Relaxed crystal structures

Cs2GeOSe2 (C2/m), relaxed in r2SCAN+rVV10:
{"group": "C2/m", "cell": {"a": 14.476, "b": 7.134, "c": 10.19, "beta": 130.98}, "sites": [["Cs", "4i", 0.0654, 0, 0.3058], ["Cs", "4i", 0.2833, 0, 0.1804], ["Ge", "4i", 0.3962, 0, 0.8351], ["O", "4g", 0, 0.3207, 0], ["Se", "4i", 0.2086, 0, 0.7609], ["Se", "4i", 0.3986, 0, 0.6127]]}

CsAlSe2 (C2/c), relaxed in r2SCAN+rVV10:
{"group": "C2/c", "cell": {"a": 7.644, "b": 12.553, "c": 6.034, "beta": 113.18}, "sites": [["Cs", "4e", 0, 0.3572, 0.25], ["Al", "4e", 0, 0.9975, 0.25], ["Se", "8f", 0.1864, 0.1047, 0.0972]]}

CsBS2 (R-3c), relaxed in r2SCAN:
{"group": "R-3c", "cell": {"a": 16.46, "c": 9.561}, "sites": [["Cs", "18e", 0.5564, 0, 0.25], ["B", "18e", 0.8905, 0, 0.25], ["S", "18e", 0.7827, 0, 0.25], ["S", "18e", 0.1133, 0, 0.25]]}

CsInS2 (C2/c), relaxed in r2SCAN+rVV10:
{"group": "C2/c", "cell": {"a": 7.887, "b": 11.824, "c": 6.405, "beta": 116.39}, "sites": [["Cs", "4e", 0, 0.3599, 0.25], ["In", "4e", 0, 0.9893, 0.25], ["S", "8f", 0.1949, 0.1092, 0.1198]]}

Cs2ZnGeS4 (C2), relaxed in r2SCAN+rVV10:
{"group": "C2", "cell": {"a": 7.307, "b": 12.109, "c": 5.926, "beta": 113.63}, "sites": [["Cs", "2a", 0, 0.356, 0], ["Cs", "2b", 0, 0.6438, 0.5], ["Ge", "2a", 0, 0.9959, 0], ["Zn", "2b", 0, 0.0023, 0.5], ["S", "4c", 0.1829, 0.1005, 0.8615], ["S", "4c", 0.1823, 0.8963, 0.3284]]}

Cs3InGa2S6 (C2/c), relaxed in r2SCAN+rVV10:
{"group": "C2/c", "cell": {"a": 7.456, "b": 12.086, "c": 18.217, "beta": 113.78}, "sites": [["Cs", "8f", 0.0022, 0.356, 0.082], ["Cs", "4e", 0, 0.6424, 0.25], ["Ga", "8f", -0.001, 0.995, 0.0806], ["In", "4e", 0, 0.0051, 0.25], ["S", "8f", 0.1829, 0.1015, 0.0331], ["S", "8f", 0.186, 0.893, 0.1915], ["S", "8f", 0.1911, 0.1036, 0.3751]]}
